Relaxed structures from a DFT study of acetic acid adsorbed on β-Si3N4(0001) with 6.0 F and 6.0 NH per nm²

They can include metastable forms and reference structures, such as a clean host or a free molecule. Learned potentials proposed many of the starting structures, and made any amorphous part.

A slab (C2F9H31N60O2Si45), relaxed in r2SCAN+rVV10 with the first 60 atoms held:
149
Lattice="13.1581 0 0 -6.5791 11.3953 0 0 0 29" pbc="T T F"
H 10.907 0.976 5
H 6.859 1.361 5
H 1.971 1.461 5
H 4.328 4.775 5
H 0.28 5.159 5
H 8.55 5.26 5
H -2.251 8.573 5
H 6.859 8.957 5
H 1.971 9.058 5
H 4.546 1.866 5.36
H -0.657 2.727 5.36
H 9.268 3.005 5.359
H -2.033 5.664 5.36
H 5.922 6.525 5.36
H 2.689 6.803 5.359
H 4.546 9.463 5.36
H -0.657 10.323 5.36
H -3.89 10.602 5.359
N 8.772 0 6.197
Si 10.487 0.212 6.197
Si 7.731 1.379 6.197
Si 1.52 2.207 6.197
N -0.203 2.392 6.197
N 4.609 2.426 6.197
N 8.752 2.779 6.197
N 2.193 3.798 6.197
Si 3.908 4.011 6.197
Si 1.152 5.177 6.197
Si 8.099 6.006 6.197
N -1.97 6.225 6.197
N 6.376 6.191 6.197
N 2.173 6.577 6.197
N -4.386 7.597 6.197
Si -2.672 7.809 6.197
Si 7.731 8.975 6.197
Si 1.52 9.804 6.197
N -0.203 9.989 6.197
N 4.609 10.023 6.197
N -4.406 10.375 6.197
N 4.386 0 7.649
N 10.985 1.02 7.649
N 1.97 1.372 7.649
N 6.782 1.406 7.649
Si 5.059 1.591 7.649
Si -1.152 2.42 7.649
Si 9.251 3.586 7.649
N -2.193 3.799 7.649
N 4.406 4.818 7.649
N 0.203 5.205 7.649
N 8.549 5.171 7.649
Si -1.52 5.389 7.649
Si 5.427 6.218 7.649
Si 2.672 7.384 7.649
N 4.386 7.597 7.649
N -2.173 8.617 7.649
N 1.97 8.969 7.649
N 6.782 9.003 7.649
Si 5.059 9.188 7.649
Si -1.152 10.017 7.649
Si -3.908 11.183 7.649
Si 10.486 0.2 9.092
Si 7.737 1.386 9.095
Si 1.51 2.209 9.094
N -0.218 2.385 9.102
N 4.622 2.417 9.101
N 8.755 2.794 9.102
N 2.195 3.797 9.107
Si 3.912 3.999 9.094
Si 1.162 5.184 9.092
Si 8.088 6.012 9.092
N -1.957 6.215 9.102
N 6.359 6.187 9.106
N 2.179 6.593 9.106
N -4.386 7.6 9.106
Si -2.668 7.8 9.095
Si 7.739 8.986 9.094
Si 1.506 9.806 9.095
N -0.219 9.981 9.101
N 4.621 10.011 9.106
N -4.406 10.394 9.101
N 2.191 11.394 9.106
N 10.948 1.024 10.536
N 1.982 1.393 10.545
N 6.794 1.384 10.543
N 4.378 4.816 10.544
N 0.218 5.17 10.537
N 8.572 5.2 10.535
N -2.199 8.617 10.543
N 1.979 8.994 10.546
N 6.799 8.985 10.545
N 4.386 0 10.637
Si 5.075 1.585 10.566
Si -1.171 2.405 10.561
Si 9.245 3.607 10.563
Si -1.499 5.383 10.563
Si 5.415 6.202 10.574
Si 2.663 7.405 10.574
Si 5.08 9.187 10.574
Si -1.162 10.005 10.569
Si -3.909 11.197 10.567
N -2.193 3.799 10.655
N 4.386 7.598 10.675
N -0.158 2.367 11.94
N 4.591 2.472 11.948
N 8.706 2.75 11.939
N 6.439 6.155 11.947
N -1.971 6.278 11.94
N 2.112 6.541 11.948
N 4.608 10.096 11.948
Si 10.459 0.229 11.982
Si 7.734 1.367 11.986
Si 1.524 2.224 11.977
Si 3.889 4.009 11.985
Si 1.15 5.15 11.982
Si 8.126 6.02 11.981
Si -2.683 7.811 11.985
Si 7.745 8.959 11.986
Si 1.523 9.825 11.987
N -0.159 9.984 11.952
N -4.434 10.339 11.952
N 8.767 0.005 12.139
N 2.191 3.794 12.141
N -4.38 7.598 12.136
H 4.532 1.878 12.772
H -0.627 2.608 12.803
H 9.133 3.047 12.806
H -1.94 5.755 12.805
H 5.975 6.403 12.812
H 2.559 6.821 12.812
H 4.625 9.569 12.812
H -0.64 10.368 12.767
H -3.844 10.54 12.756
F 10.925 1.068 13.257
F 1.953 1.422 13.3
F 6.818 1.389 13.287
F 4.347 4.852 13.26
F 0.193 5.128 13.259
F 8.622 5.199 13.256
F -2.213 8.595 13.288
F 6.782 8.935 13.259
F 2.026 9.004 13.261
O -2.137 11.358 13.793
H 2.747 0.918 14.961
C -2.217 11.371 15.008
O 3.341 0.553 15.643
H -1.085 9.71 15.631
H -0.245 11.25 15.728
C -1.201 10.758 15.911
H -1.474 10.845 16.958

A slab (C2F9H31N60O2Si45), relaxed in r2SCAN+rVV10 with the first 60 atoms held:
149
Lattice="13.1581 0 0 -6.5791 11.3953 0 0 0 29" pbc="T T F"
H 10.907 0.976 5
H 6.859 1.361 5
H 1.971 1.461 5
H 4.328 4.775 5
H 0.28 5.159 5
H 8.55 5.26 5
H -2.251 8.573 5
H 6.859 8.957 5
H 1.971 9.058 5
H 4.546 1.866 5.36
H -0.657 2.727 5.36
H 9.268 3.005 5.359
H -2.033 5.664 5.36
H 5.922 6.525 5.36
H 2.689 6.803 5.359
H 4.546 9.463 5.36
H -0.657 10.323 5.36
H -3.89 10.602 5.359
N 8.772 0 6.197
Si 10.487 0.212 6.197
Si 7.731 1.379 6.197
Si 1.52 2.207 6.197
N -0.203 2.392 6.197
N 4.609 2.426 6.197
N 8.752 2.779 6.197
N 2.193 3.798 6.197
Si 3.908 4.011 6.197
Si 1.152 5.177 6.197
Si 8.099 6.006 6.197
N -1.97 6.225 6.197
N 6.376 6.191 6.197
N 2.173 6.577 6.197
N -4.386 7.597 6.197
Si -2.672 7.809 6.197
Si 7.731 8.975 6.197
Si 1.52 9.804 6.197
N -0.203 9.989 6.197
N 4.609 10.023 6.197
N -4.406 10.375 6.197
N 4.386 0 7.649
N 10.985 1.02 7.649
N 1.97 1.372 7.649
N 6.782 1.406 7.649
Si 5.059 1.591 7.649
Si -1.152 2.42 7.649
Si 9.251 3.586 7.649
N -2.193 3.799 7.649
N 4.406 4.818 7.649
N 0.203 5.205 7.649
N 8.549 5.171 7.649
Si -1.52 5.389 7.649
Si 5.427 6.218 7.649
Si 2.672 7.384 7.649
N 4.386 7.597 7.649
N -2.173 8.617 7.649
N 1.97 8.969 7.649
N 6.782 9.003 7.649
Si 5.059 9.188 7.649
Si -1.152 10.017 7.649
Si -3.908 11.183 7.649
Si 10.487 0.2 9.092
Si 7.737 1.386 9.095
Si 1.51 2.209 9.095
N -0.218 2.387 9.102
N 4.624 2.417 9.101
N 8.754 2.795 9.102
N 2.195 3.797 9.106
Si 3.913 3.998 9.095
Si 1.163 5.183 9.091
Si 8.087 6.012 9.092
N -1.957 6.216 9.102
N 6.359 6.187 9.106
N 2.178 6.593 9.106
N -4.386 7.599 9.107
Si -2.668 7.8 9.094
Si 7.739 8.986 9.094
Si 1.507 9.806 9.094
N -0.219 9.98 9.101
N 4.62 10.011 9.106
N -4.404 10.392 9.102
N 2.191 11.394 9.106
N 10.948 1.025 10.535
N 1.983 1.394 10.543
N 6.795 1.385 10.543
N 4.379 4.814 10.546
N 0.218 5.171 10.536
N 8.571 5.2 10.537
N -2.197 8.617 10.545
N 1.977 8.993 10.545
N 6.799 8.98 10.545
N 4.387 0 10.637
Si 5.074 1.588 10.569
Si -1.168 2.405 10.562
Si 9.246 3.608 10.562
Si -1.498 5.381 10.561
Si 5.414 6.2 10.574
Si 2.662 7.403 10.574
Si 5.08 9.185 10.574
Si -1.164 10.008 10.566
Si -3.911 11.2 10.568
N -2.193 3.799 10.655
N 4.385 7.597 10.675
N -0.156 2.368 11.938
N 8.706 2.752 11.94
N 6.438 6.156 11.948
N -1.971 6.277 11.939
N 2.11 6.54 11.948
N 4.608 10.095 11.947
N -4.436 10.338 11.95
Si 10.461 0.229 11.981
Si 7.736 1.368 11.984
Si 1.528 2.216 11.986
N 4.59 2.468 11.953
Si 3.888 4.003 11.987
Si 1.151 5.145 11.982
Si 8.123 6.019 11.982
Si -2.688 7.805 11.977
Si 7.742 8.961 11.986
Si 1.528 9.825 11.985
N -0.157 9.984 11.951
N 8.769 0.005 12.136
N 2.191 3.792 12.138
N -4.381 7.598 12.141
H 4.491 1.858 12.766
H -0.626 2.588 12.806
H 9.147 3.038 12.805
H -1.945 5.75 12.803
H 5.972 6.404 12.812
H 2.559 6.817 12.812
H 4.628 9.57 12.812
H -0.626 10.401 12.752
H -3.898 10.586 12.777
F 10.924 1.069 13.256
F 1.966 1.412 13.285
F 6.823 1.38 13.288
F 4.347 4.85 13.262
F 0.191 5.13 13.257
F 8.62 5.2 13.259
F -2.205 8.578 13.299
F 6.782 8.934 13.26
F 2.028 9.003 13.259
O 4.377 0.077 13.803
H -1.979 9.52 14.938
C -2.015 11.389 15.003
O -1.892 10.211 15.619
H 5.657 1.651 15.678
H 3.916 1.886 15.674
C 4.703 1.171 15.906
H 4.676 0.891 16.955

A slab (C2F9H31N60O2Si45), relaxed in r2SCAN+rVV10 with the first 60 atoms held:
149
Lattice="13.1581 0 0 -6.5791 11.3953 0 0 0 29" pbc="T T F"
H 10.907 0.976 5
H 6.859 1.361 5
H 1.971 1.461 5
H 4.328 4.775 5
H 0.28 5.159 5
H 8.55 5.26 5
H -2.251 8.573 5
H 6.859 8.957 5
H 1.971 9.058 5
H 4.546 1.866 5.36
H -0.657 2.727 5.36
H 9.268 3.005 5.359
H -2.033 5.664 5.36
H 5.922 6.525 5.36
H 2.689 6.803 5.359
H 4.546 9.463 5.36
H -0.657 10.323 5.36
H -3.89 10.602 5.359
N 8.772 0 6.197
Si 10.487 0.212 6.197
Si 7.731 1.379 6.197
Si 1.52 2.207 6.197
N -0.203 2.392 6.197
N 4.609 2.426 6.197
N 8.752 2.779 6.197
N 2.193 3.798 6.197
Si 3.908 4.011 6.197
Si 1.152 5.177 6.197
Si 8.099 6.006 6.197
N -1.97 6.225 6.197
N 6.376 6.191 6.197
N 2.173 6.577 6.197
N -4.386 7.597 6.197
Si -2.672 7.809 6.197
Si 7.731 8.975 6.197
Si 1.52 9.804 6.197
N -0.203 9.989 6.197
N 4.609 10.023 6.197
N -4.406 10.375 6.197
N 4.386 0 7.649
N 10.985 1.02 7.649
N 1.97 1.372 7.649
N 6.782 1.406 7.649
Si 5.059 1.591 7.649
Si -1.152 2.42 7.649
Si 9.251 3.586 7.649
N -2.193 3.799 7.649
N 4.406 4.818 7.649
N 0.203 5.205 7.649
N 8.549 5.171 7.649
Si -1.52 5.389 7.649
Si 5.427 6.218 7.649
Si 2.672 7.384 7.649
N 4.386 7.597 7.649
N -2.173 8.617 7.649
N 1.97 8.969 7.649
N 6.782 9.003 7.649
Si 5.059 9.188 7.649
Si -1.152 10.017 7.649
Si -3.908 11.183 7.649
Si 10.486 0.2 9.092
Si 7.737 1.386 9.095
Si 1.51 2.209 9.095
N -0.218 2.386 9.102
N 4.624 2.417 9.101
N 8.754 2.795 9.102
N 2.195 3.797 9.106
Si 3.913 3.998 9.095
Si 1.163 5.183 9.091
Si 8.087 6.012 9.092
N -1.957 6.216 9.102
N 6.359 6.187 9.106
N 2.178 6.593 9.106
N -4.386 7.599 9.107
Si -2.668 7.8 9.094
Si 7.739 8.986 9.094
Si 1.507 9.806 9.094
N -0.219 9.98 9.101
N 4.62 10.011 9.106
N -4.405 10.392 9.101
N 2.191 11.394 9.106
N 10.948 1.025 10.535
N 1.983 1.394 10.543
N 6.795 1.385 10.543
N 4.379 4.813 10.546
N 0.218 5.171 10.536
N 8.572 5.2 10.537
N -2.198 8.617 10.545
N 1.978 8.993 10.545
N 6.799 8.98 10.544
N 4.386 0 10.637
Si 5.075 1.588 10.569
Si -1.168 2.405 10.563
Si 9.246 3.607 10.563
Si -1.497 5.381 10.561
Si 5.414 6.2 10.574
Si 2.662 7.403 10.574
Si 5.079 9.186 10.574
Si -1.163 10.008 10.567
Si -3.91 11.2 10.566
N -2.193 3.799 10.655
N 4.385 7.597 10.675
N -0.155 2.366 11.939
N 8.707 2.751 11.939
N 6.438 6.156 11.948
N -1.971 6.278 11.94
N 2.11 6.54 11.948
N 4.608 10.096 11.947
N -4.436 10.337 11.948
Si 10.461 0.229 11.981
Si 7.735 1.368 11.985
Si 1.529 2.216 11.986
N 4.591 2.468 11.953
Si 3.888 4.003 11.987
Si 1.151 5.145 11.982
Si 8.123 6.018 11.982
Si -2.689 7.805 11.977
Si 7.742 8.961 11.985
Si 1.528 9.825 11.986
N -0.157 9.982 11.951
N 8.769 0.005 12.136
N 2.191 3.792 12.138
N -4.381 7.598 12.141
H 4.499 1.858 12.767
H -0.626 2.589 12.806
H 9.144 3.04 12.805
H -1.944 5.751 12.803
H 5.972 6.402 12.813
H 2.558 6.818 12.812
H 4.625 9.57 12.812
H -0.626 10.392 12.757
H -3.894 10.584 12.773
F 10.924 1.069 13.256
F 1.969 1.411 13.286
F 6.822 1.384 13.288
F 4.348 4.849 13.262
F 0.191 5.129 13.257
F 8.62 5.2 13.259
F -2.209 8.579 13.3
F 6.783 8.936 13.26
F 2.03 9.003 13.258
O 4.394 0.073 13.796
H -2.192 9.52 14.961
C -2.129 11.389 15.01
H 5.24 1.883 15.515
O -2.138 10.214 15.643
C 4.516 1.175 15.917
H 3.538 1.661 15.903
H 4.767 0.897 16.936

A slab (C2F9H31N60O2Si45), relaxed in r2SCAN+rVV10 with the first 60 atoms held:
149
Lattice="13.1581 0 0 -6.5791 11.3953 0 0 0 29" pbc="T T F"
H 10.907 0.976 5
H 6.859 1.361 5
H 1.971 1.461 5
H 4.328 4.775 5
H 0.28 5.159 5
H 8.55 5.26 5
H -2.251 8.573 5
H 6.859 8.957 5
H 1.971 9.058 5
H 4.546 1.866 5.36
H -0.657 2.727 5.36
H 9.268 3.005 5.359
H -2.033 5.664 5.36
H 5.922 6.525 5.36
H 2.689 6.803 5.359
H 4.546 9.463 5.36
H -0.657 10.323 5.36
H -3.89 10.602 5.359
N 8.772 0 6.197
Si 10.487 0.212 6.197
Si 7.731 1.379 6.197
Si 1.52 2.207 6.197
N -0.203 2.392 6.197
N 4.609 2.426 6.197
N 8.752 2.779 6.197
N 2.193 3.798 6.197
Si 3.908 4.011 6.197
Si 1.152 5.177 6.197
Si 8.099 6.006 6.197
N -1.97 6.225 6.197
N 6.376 6.191 6.197
N 2.173 6.577 6.197
N -4.386 7.597 6.197
Si -2.672 7.809 6.197
Si 7.731 8.975 6.197
Si 1.52 9.804 6.197
N -0.203 9.989 6.197
N 4.609 10.023 6.197
N -4.406 10.375 6.197
N 4.386 0 7.649
N 10.985 1.02 7.649
N 1.97 1.372 7.649
N 6.782 1.406 7.649
Si 5.059 1.591 7.649
Si -1.152 2.42 7.649
Si 9.251 3.586 7.649
N -2.193 3.799 7.649
N 4.406 4.818 7.649
N 0.203 5.205 7.649
N 8.549 5.171 7.649
Si -1.52 5.389 7.649
Si 5.427 6.218 7.649
Si 2.672 7.384 7.649
N 4.386 7.597 7.649
N -2.173 8.617 7.649
N 1.97 8.969 7.649
N 6.782 9.003 7.649
Si 5.059 9.188 7.649
Si -1.152 10.017 7.649
Si -3.908 11.183 7.649
N 8.772 -0.001 9.103
Si 10.488 0.202 9.092
Si 7.738 1.385 9.093
Si 1.51 2.211 9.092
N -0.218 2.388 9.103
N 4.622 2.415 9.105
N 8.755 2.794 9.103
N 2.193 3.798 9.113
Si 3.911 3.999 9.093
Si 1.16 5.184 9.092
Si 8.089 6.01 9.092
N -1.955 6.216 9.104
N 6.36 6.185 9.104
N 2.175 6.593 9.104
N -4.385 7.598 9.104
Si -2.668 7.8 9.093
Si 7.739 8.983 9.092
Si 1.509 9.808 9.092
N -0.218 9.983 9.104
N 4.622 10.013 9.104
N -4.404 10.393 9.105
N 10.95 1.03 10.534
N 1.995 1.4 10.537
N 6.794 1.37 10.536
N 4.363 4.832 10.534
N 0.215 5.165 10.538
N 8.575 5.198 10.535
N -2.206 8.626 10.537
N 1.993 8.995 10.537
N 6.793 8.969 10.537
Si 5.079 1.591 10.578
Si -1.167 2.41 10.565
Si 9.241 3.602 10.569
Si -1.504 5.388 10.571
Si 5.415 6.206 10.57
Si 2.664 7.401 10.57
Si 5.077 9.187 10.571
Si -1.161 10.005 10.572
Si -3.911 11.198 10.571
N 4.387 0.001 10.671
N 10.962 3.801 10.668
N 4.385 7.599 10.674
N -0.146 2.368 11.937
N 4.617 2.504 11.945
N 8.688 2.745 11.944
N 6.439 6.152 11.943
N -1.964 6.299 11.946
N 2.106 6.541 11.944
N -0.14 9.953 11.947
N 4.615 10.1 11.945
N -4.467 10.34 11.945
Si 10.464 0.232 11.98
Si 7.726 1.351 11.983
Si 1.537 2.209 11.98
Si 3.899 4.028 11.982
Si 1.146 5.15 11.982
Si 8.126 6.017 11.98
Si -2.691 7.828 11.982
Si 7.729 8.948 11.981
Si 1.546 9.816 11.982
N 8.774 0.001 12.132
N -4.384 7.597 12.133
N 2.196 3.793 12.185
H 4.642 2.034 12.847
H -0.615 2.584 12.807
H 9.115 3.039 12.813
H -1.945 5.774 12.812
H 5.973 6.384 12.81
H 2.555 6.819 12.807
H 4.639 9.576 12.811
H -0.601 10.227 12.807
H -4.021 10.622 12.81
F 4.338 4.918 13.233
F 10.929 1.075 13.252
F 6.771 1.325 13.254
F 1.984 1.377 13.259
F 0.194 5.127 13.263
F 8.626 5.198 13.253
F -2.233 8.667 13.257
F 6.77 8.925 13.255
F 2.05 8.995 13.252
H 2.321 3.702 14.338
O 4.174 2.429 14.869
O 2.36 3.678 15.314
C 3.426 2.944 15.668
C 3.566 2.854 17.155
H 4.419 2.234 17.409
H 2.654 2.441 17.588
H 3.692 3.855 17.57

A slab (F9H27N60Si45), relaxed in r2SCAN+rVV10 with the first 60 atoms held:
141
Lattice="13.1581 0 0 -6.5791 11.3953 0 0 0 25" pbc="T T F"
H 10.907 0.976 5
H 6.859 1.361 5
H 1.971 1.461 5
H 4.328 4.775 5
H 0.28 5.159 5
H 8.55 5.26 5
H -2.251 8.573 5
H 6.859 8.957 5
H 1.971 9.058 5
H 4.546 1.866 5.36
H -0.657 2.727 5.36
H 9.268 3.005 5.359
H -2.033 5.664 5.36
H 5.922 6.525 5.36
H 2.689 6.803 5.359
H 4.546 9.463 5.36
H -0.657 10.323 5.36
H -3.89 10.602 5.359
N 8.772 0 6.197
Si 10.487 0.212 6.197
Si 7.731 1.379 6.197
Si 1.52 2.207 6.197
N -0.203 2.392 6.197
N 4.609 2.426 6.197
N 8.752 2.779 6.197
N 2.193 3.798 6.197
Si 3.908 4.011 6.197
Si 1.152 5.177 6.197
Si 8.099 6.006 6.197
N -1.97 6.225 6.197
N 6.376 6.191 6.197
N 2.173 6.577 6.197
N -4.386 7.597 6.197
Si -2.672 7.809 6.197
Si 7.731 8.975 6.197
Si 1.52 9.804 6.197
N -0.203 9.989 6.197
N 4.609 10.023 6.197
N -4.406 10.375 6.197
N 4.386 0 7.649
N 10.985 1.02 7.649
N 1.97 1.372 7.649
N 6.782 1.406 7.649
Si 5.059 1.591 7.649
Si -1.152 2.42 7.649
Si 9.251 3.586 7.649
N -2.193 3.799 7.649
N 4.406 4.818 7.649
N 0.203 5.205 7.649
N 8.549 5.171 7.649
Si -1.52 5.389 7.649
Si 5.427 6.218 7.649
Si 2.672 7.384 7.649
N 4.386 7.597 7.649
N -2.173 8.617 7.649
N 1.97 8.969 7.649
N 6.782 9.003 7.649
Si 5.059 9.188 7.649
Si -1.152 10.017 7.649
Si -3.908 11.183 7.649
N 8.772 0 9.104
Si 10.488 0.202 9.092
Si 7.739 1.385 9.092
Si 1.51 2.211 9.092
N -0.218 2.387 9.104
N 4.621 2.416 9.104
N 8.755 2.794 9.104
N 2.193 3.798 9.104
Si 3.909 4.001 9.092
Si 1.159 5.184 9.092
Si 8.089 6.009 9.092
N -1.958 6.215 9.104
N 6.361 6.185 9.104
N 2.176 6.593 9.104
N -4.386 7.597 9.104
Si -2.67 7.799 9.092
Si 7.738 8.982 9.092
Si 1.51 9.808 9.092
N -0.218 9.983 9.104
N 4.621 10.013 9.104
N -4.404 10.391 9.104
N 10.949 1.029 10.536
N 1.996 1.399 10.536
N 6.792 1.37 10.536
N 4.369 4.828 10.536
N 0.213 5.169 10.536
N 8.575 5.197 10.536
N -2.209 8.626 10.536
N 1.996 8.996 10.536
N 6.792 8.967 10.536
Si 5.076 1.589 10.571
Si -1.162 2.406 10.571
Si 9.244 3.602 10.571
Si -1.503 5.387 10.571
Si 5.417 6.205 10.571
Si 2.665 7.4 10.571
Si 5.076 9.186 10.571
Si -1.162 10.003 10.571
Si -3.914 11.199 10.571
N 4.386 0 10.673
N -2.193 3.798 10.673
N 4.386 7.597 10.674
N -0.14 2.351 11.945
N 4.613 2.501 11.945
N 8.685 2.744 11.945
N 6.439 6.149 11.945
N -1.966 6.3 11.945
N 2.105 6.543 11.945
N -0.141 9.948 11.945
N 4.613 10.098 11.945
N -4.473 10.342 11.945
Si 10.464 0.231 11.981
Si 7.726 1.35 11.981
Si 1.547 2.218 11.981
Si 3.885 4.029 11.981
Si 1.147 5.149 11.981
Si 8.126 6.016 11.981
Si -2.694 7.828 11.981
Si 7.726 8.947 11.981
Si 1.546 9.815 11.981
N 8.772 0 12.133
N 2.193 3.798 12.133
N -4.386 7.597 12.133
H 4.647 1.981 12.813
H -0.607 2.588 12.812
H 9.123 3.03 12.812
H -1.936 5.778 12.812
H 5.972 6.384 12.813
H 2.541 6.83 12.813
H 4.642 9.576 12.813
H -0.608 10.178 12.813
H -4.039 10.631 12.813
F 10.923 1.073 13.255
F 6.767 1.327 13.254
F 2.046 1.399 13.254
F 4.344 4.871 13.255
F 0.188 5.125 13.255
F 8.626 5.197 13.254
F -2.234 8.669 13.255
F 6.768 8.924 13.255
F 2.046 8.996 13.255
